Relaxed surfaces of MgNiGe2O6 (R3)

Miller indices refer to the conventional cell with roughly a = 4.9 Å, c = 13.7 Å. A slab's termination, or an adsorbate's site, needn't be the most stable one. Unless it was free, the lattice is the bulk crystal's, which may come from another functional.

A (0001) slab (8 Ge, 4 Mg, 4 Ni and 24 O atoms), relaxed in r2SCAN+U with the first 20 atoms held:
40
Lattice="4.9323 0 0 -2.4661 4.2715 0 0 0 32.0263" pbc="T T F"
Ni 0 2.848 11.745
O 3.435 0.1 12.67
O 0.836 1.247 12.67
O 3.128 2.924 12.67
Ge 2.466 1.424 13.549
Ge 0 0 13.912
O 1.631 0.175 14.791
O 3.965 1.325 14.791
O 1.802 2.772 14.791
Mg 0 2.848 15.696
Ni 2.466 1.424 16.331
O 0.662 1.501 17.256
O -1.498 2.948 17.256
O 0.836 4.095 17.256
Ge 0 0 18.134
Ge 0 2.848 18.498
O -0.664 1.348 19.376
O 1.631 3.023 19.376
O -0.967 4.172 19.376
Mg 2.466 1.424 20.281
Ni 0 0 7.572
O 3.12 0.03 8.072
O 0.932 1.554 8.072
O 3.346 2.687 8.072
Ge 0 2.848 9.02
Ge 2.466 1.424 9.212
O -0.851 1.584 10.186
O 1.52 2.743 10.186
O -0.669 4.217 10.186
Mg 0 0 11.118
Ni 0 0 20.914
O 3.147 0.055 21.86
O 0.941 1.518 21.86
O 3.311 2.698 21.86
Ge 0 2.848 22.849
Ge 2.466 1.424 23.042
O -0.903 1.624 23.983
O 1.511 2.677 23.983
O -0.608 4.242 23.983
Mg 0 0 24.305

A (10-17) slab (24 Ge, 12 Mg, 12 Ni and 72 O atoms), relaxed in r2SCAN+U with the first 52 atoms held:
120
Lattice="4.9323 0 0 0 21.9419 0 0 0 27.4702" pbc="T T F"
O 0.968 10.149 11.384
O 3.435 21.12 11.384
Ge 0 2.223 11.818
Ge 2.466 13.194 11.818
O 1.802 5.398 11.911
O 4.268 16.369 11.911
O 0.662 0.493 11.989
O 3.128 11.464 11.989
Ge 2.466 3.668 12.083
Ge 0 14.639 12.083
O 3.965 6.713 12.516
O 1.499 17.684 12.516
O 3.302 2.016 12.69
O 0.836 12.987 12.69
Mg 2.466 9.588 12.843
Mg 0 20.559 12.843
Ni 2.466 0.176 12.861
Ni 0 11.147 12.861
O 1.631 7.757 12.996
O 4.097 18.728 12.996
O 0.968 3.058 13.169
O 3.435 14.029 13.169
Ge 2.466 6.104 13.603
Ge 0 17.074 13.603
O 4.268 9.279 13.696
O 1.802 20.25 13.696
O 3.128 4.373 13.774
O 0.662 15.344 13.774
Ge 0 7.549 13.868
Ge 2.466 18.52 13.868
O 1.499 10.593 14.301
O 3.965 21.564 14.301
O 0.836 5.897 14.475
O 3.302 16.868 14.475
Mg 2.466 2.497 14.628
Ni 0 4.056 14.646
Mg 0 13.468 14.628
Ni 2.466 15.027 14.646
O 1.631 0.667 14.782
O 4.097 11.638 14.782
O 3.435 6.939 14.954
O 0.968 17.91 14.954
Ge 0 9.984 15.388
Ge 2.466 20.955 15.388
O 4.268 2.188 15.482
O 1.802 13.159 15.482
O 0.662 8.254 15.559
O 3.128 19.225 15.559
Ge 0 0.458 15.653
Ge 2.466 11.429 15.653
O 1.499 3.503 16.086
O 3.965 14.474 16.086
O 1.426 16.736 7.242
O 4.033 17.748 7.578
Mg 4.874 19.427 8
Ge 0.061 16.239 8.327
O 1.836 19.384 8.27
Ge 2.433 17.636 8.418
O 0.493 14.477 8.457
O 3.991 20.85 8.945
O 1.45 9.825 8.968
O 3.286 16.037 9.14
O 4.059 10.889 9.384
Mg 4.909 12.708 9.36
Ni 2.271 14.387 9.351
O 1.575 21.855 9.392
O 0.945 17.151 9.677
Mg 2.454 1.549 9.789
Ge 2.469 20.24 9.885
Ge 0.089 9.283 10.045
O 4.318 1.457 10.126
O 1.819 12.478 10.054
O 3.175 18.504 10.149
O 0.545 7.498 10.211
Ge 2.461 10.684 10.198
Ge 4.925 21.672 10.308
O 3.944 13.78 10.745
O 1.507 2.878 10.764
O 3.314 9.036 10.842
O 0.863 20.021 10.878
Mg 2.48 16.709 11.045
Mg 0.006 5.694 11.143
Ni 2.3 7.369 11.127
Ni 4.931 18.224 11.08
O 4.06 3.919 11.236
O 1.633 14.843 11.228
O 3.304 9.79 16.243
O 0.851 20.693 16.227
Ni 0.01 18.923 16.331
Mg 0.008 6.373 16.399
Ni 2.456 7.928 16.415
Mg 2.643 17.243 16.361
O 4.068 4.579 16.578
O 1.605 15.582 16.644
O 0.987 10.842 16.739
O 3.406 21.779 16.722
Ge 0.001 2.947 17.14
O 0.654 1.224 17.341
O 1.789 6.114 17.295
Ge 2.476 13.931 17.269
O 4.401 17.14 17.264
O 3.112 12.142 17.446
Ge 4.843 15.35 17.42
Ge 2.461 4.366 17.552
Ni 2.466 1.056 17.822
O 3.973 7.478 17.753
O 3.334 2.718 18.047
Mg 2.667 10.22 18.146
Ni 0.037 11.905 18.126
O 0.864 13.705 18.073
O 1.625 8.568 18.345
O 0.921 3.797 18.522
O 3.478 14.821 18.496
Ge 2.503 6.938 18.991
O 4.441 10.13 19.019
Ge 4.864 8.357 19.11
O 3.149 5.197 19.158
Ni 0.049 5.086 19.63
O 0.893 6.773 19.832
O 3.503 7.84 20.191

A (10-14) slab (16 Ge, 8 Mg, 8 Ni and 48 O atoms), relaxed in r2SCAN+U with the first 36 atoms held:
80
Lattice="4.9323 0 0 0 14.6235 0 0 0 24.7761" pbc="T T F"
O 3.128 2.273 10.488
O 3.128 9.585 10.488
O 1.631 5.745 10.56
O 1.631 13.056 10.56
Ge 2.466 3.993 10.744
Ge 2.466 11.305 10.744
Mg 2.466 0.246 10.858
Mg 2.466 7.557 10.858
Ni 0 1.753 11.256
Ni 0 9.065 11.256
Ge 0 5.33 11.354
Ge 0 12.642 11.354
O 0.836 3.58 11.539
O 0.836 10.892 11.539
O 4.268 7.049 11.61
O 4.268 14.361 11.61
O 3.435 4.473 12.259
O 3.435 11.785 12.259
O 1.499 0.864 12.517
O 1.499 8.176 12.517
O 4.097 1.76 13.238
O 0.662 5.6 13.166
O 4.097 9.072 13.238
O 0.662 12.912 13.166
Ge 0 0.008 13.423
Ge 0 7.32 13.423
Mg 0 3.573 13.537
Mg 0 10.884 13.537
Ni 2.466 5.08 13.935
Ni 2.466 12.392 13.935
Ge 2.466 1.345 14.033
Ge 2.466 8.657 14.033
O 3.302 6.907 14.218
O 3.302 14.219 14.218
O 1.802 3.065 14.289
O 1.802 10.377 14.289
O 1.471 1.442 7.216
O 1.471 8.754 7.216
O 0.552 6.194 7.822
O 0.552 13.506 7.822
O 4.098 2.387 7.873
O 4.098 9.698 7.873
Ge 0.117 0.644 8.129
Ge 0.117 7.956 8.129
Mg 0.012 4.187 8.242
Mg 0.012 11.498 8.242
Ge 2.498 1.975 8.592
Ni 2.316 5.832 8.649
Ge 2.498 9.287 8.592
Ni 2.316 13.143 8.649
O 3.332 0.218 8.807
O 3.332 7.53 8.807
O 1.838 3.762 8.87
O 1.838 11.073 8.87
O 0.996 1.125 9.664
O 0.996 8.437 9.664
O 3.947 4.859 9.841
O 3.947 12.17 9.841
O 0.982 0.484 14.948
O 0.982 7.796 14.948
O 3.926 4.224 15.113
O 3.926 11.536 15.113
O 3.095 1.579 15.928
O 3.095 8.891 15.928
O 1.583 5.121 15.985
O 1.583 12.432 15.985
Ge 2.438 3.365 16.179
Mg 2.618 6.818 16.152
Ge 2.438 10.677 16.179
Mg 2.618 14.13 16.152
Ni 0.003 1.164 16.537
Ni 0.003 8.476 16.537
Ge 4.809 4.721 16.645
Ge 4.809 12.033 16.645
O 0.823 2.938 16.884
O 0.823 10.25 16.884
O 4.39 6.48 16.967
O 4.39 13.791 16.967
O 3.456 3.927 17.559
O 3.456 11.239 17.559
